Relaxed structures from a DFT study of these cases:
- solid C8H20GeN2O2 (SMILES CN(C)CC[O][Ge][O]CCN(C)C); molecular crystal, 8 formula units per primitive cell
- gaseous C8H20GeN2O2 (SMILES CN(C)CC[O][Ge][O]CCN(C)C); 8 formula units per primitive cell

They can include metastable forms, forms that only their symmetry keeps from distorting, and reference structures, such as a clean host or a free molecule. Many lattices were held, and may come from another functional.

The crystal (C8H20GeN2O2), relaxed in rev-vdW-DF2 with the lattice free:
{"group": "P2_12_12_1", "cell": {"a": 10.198, "b": 11.213, "c": 20.117}, "sites": [["C", "4a", 0.0567, 0.422, 0.0822], ["C", "4a", 0.0619, 0.1626, 0.9263], ["C", "4a", 0.077, 0.7105, 0.565], ["C", "4a", 0.0811, 0.9722, 0.4271], ["C", "4a", 0.1004, 0.6183, 0.3734], ["C", "4a", 0.1021, 0.3549, 0.6264], ["C", "4a", 0.1208, 0.831, 0.0621], ["C", "4a", 0.1227, 0.5758, 0.9306], ["C", "4a", 0.1464, 0.6973, 0.681], ["C", "4a", 0.1467, 0.9662, 0.3105], ["C", "4a", 0.1888, 0.4483, 0.3148], ["C", "4a", 0.1897, 0.1789, 0.6799], ["C", "4a", 0.2248, 0.8585, 0.6114], ["C", "4a", 0.2259, 0.1244, 0.3813], ["C", "4a", 0.2392, 0.4761, 0.4323], ["C", "4a", 0.2394, 0.2178, 0.5633], ["Ge", "4a", 0.0833, 0.6414, 0.1547], ["Ge", "4a", 0.0853, 0.3731, 0.8469], ["H", "4a", 0.0093, 0.571, 0.3878], ["H", "4a", 0.011, 0.3095, 0.6103], ["H", "4a", 0.0544, 0.3484, 0.1194], ["H", "4a", 0.0594, 0.6444, 0.6946], ["H", "4a", 0.0612, 0.0881, 0.8897], ["H", "4a", 0.0612, 0.9107, 0.2977], ["H", "4a", 0.0785, 0.7741, 0.5233], ["H", "4a", 0.081, 0.033, 0.4701], ["H", "4a", 0.0847, 0.6615, 0.3248], ["H", "4a", 0.0864, 0.3933, 0.6762], ["H", "4a", 0.0888, 0.3824, 0.0344], ["H", "4a", 0.0947, 0.1234, 0.9743], ["H", "4a", 0.0964, 0.8579, 0.0105], ["H", "4a", 0.0973, 0.6089, 0.9807], ["H", "4a", 0.105, 0.3888, 0.3264], ["H", "4a", 0.106, 0.1206, 0.6665], ["H", "4a", 0.1153, 0.9137, 0.0927], ["H", "4a", 0.1198, 0.654, 0.8965], ["H", "4a", 0.1241, 0.6868, 0.4105], ["H", "4a", 0.1266, 0.427, 0.5915], ["H", "4a", 0.1475, 0.6375, 0.5544], ["H", "4a", 0.1534, 0.8999, 0.4361], ["H", "4a", 0.1646, 0.4066, 0.443], ["H", "4a", 0.1666, 0.1475, 0.5513], ["H", "4a", 0.1689, 0.0235, 0.2674], ["H", "4a", 0.1695, 0.4967, 0.2682], ["H", "4a", 0.1709, 0.223, 0.7279], ["H", "4a", 0.1731, 0.7523, 0.7243], ["H", "4a", 0.1843, 0.9244, 0.8961], ["H", "4a", 0.1873, 0.1902, 0.094], ["H", "4a", 0.1936, 0.9235, 0.5737], ["H", "4a", 0.1963, 0.1864, 0.4208], ["H", "4a", 0.2218, 0.8765, 0.185], ["H", "4a", 0.2228, 0.6066, 0.8079], ["H", "4a", 0.2273, 0.6352, 0.6687], ["H", "4a", 0.2305, 0.2899, 0.5265], ["H", "4a", 0.231, 0.9066, 0.3207], ["H", "4a", 0.235, 0.5449, 0.4713], ["H", "4a", 0.2474, 0.1761, 0.3361], ["H", "4a", 0.25, 0.9071, 0.6573], ["N", "4a", 0.1158, 0.7769, 0.625], ["N", "4a", 0.1173, 0.0424, 0.3679], ["N", "4a", 0.2109, 0.5351, 0.3684], ["N", "4a", 0.2121, 0.2706, 0.629], ["O", "4a", 0.0296, 0.745, 0.0843], ["O", "4a", 0.0304, 0.4882, 0.9107], ["O", "4a", 0.1462, 0.512, 0.1018], ["O", "4a", 0.1494, 0.2537, 0.9069]]}

A free molecule (8 C, 1 Ge, 20 H, 2 N and 2 O atoms), relaxed in rev-vdW-DF2:
33
pbc="F F F"
H -2.399 1.888 0.06
H -2.692 2.741 1.628
H -1.399 3.293 0.514
H 0.573 1.522 2.988
H -0.869 2.502 3.413
H 0.289 3.073 2.164
H 3.174 -1.647 -0.531
H 1.703 -2.534 -0.053
H 2.515 -2.906 -1.627
H 3.062 0.036 -2.197
H 1.528 0.428 -3.009
H 2.394 -1.088 -3.428
H 0.071 -0.566 3.148
H -1.002 -1.773 2.413
H -0.593 0.082 -3.143
H -1.869 -0.89 -2.384
H -2.184 0.419 2.903
H -2.24 -0.086 1.176
H 0.223 -2.238 -2.884
H -0.266 -2.239 -1.151
O 0.357 -0.919 1.113
O -0.901 0.413 -1.108
Ge 0.641 0.595 -0.006
N -0.955 1.505 1.527
N 1.413 -1.08 -1.532
C -1.924 2.408 0.901
C -0.204 2.185 2.585
C 2.247 -2.108 -0.904
C 2.136 -0.393 -2.604
C -0.501 -0.804 2.225
C -0.862 -0.461 -2.211
C -1.578 0.253 1.987
C 0.113 -1.612 -1.972

A free molecule (8 C, 1 Ge, 20 H, 2 N and 2 O atoms), relaxed in rev-vdW-DF2:
33
pbc="F F F"
H 2.578 -0.391 1.592
H 3.123 1.033 2.566
H 1.793 -0.02 3.151
H -0.105 2.81 1.912
H 1.474 2.989 2.747
H 0.269 1.786 3.319
H -3.391 -0.07 -1.28
H -1.995 0.423 -2.274
H -2.974 -1.025 -2.74
H -2.8 -3.063 -1.194
H -3.232 -1.952 0.15
H -1.737 -2.913 0.244
H 0.189 3.189 -0.19
H 1.03 2.499 -1.593
H 0.309 -3.161 -0.392
H 1.527 -2.356 -1.401
H 2.496 2.613 0.479
H 2.311 0.962 -0.216
H -0.742 -2.514 -2.532
H -0.105 -0.839 -2.367
O -0.361 1.249 -0.716
O 0.822 -1.223 0.176
Ge -0.577 -0.032 0.676
N 1.257 1.234 1.55
N -1.668 -1.257 -1.068
C 2.252 0.422 2.254
C 0.698 2.265 2.428
C -2.558 -0.439 -1.896
C -2.397 -2.36 -0.438
C 0.624 2.248 -0.593
C 0.593 -2.18 -0.831
C 1.781 1.783 0.29
C -0.482 -1.71 -1.81
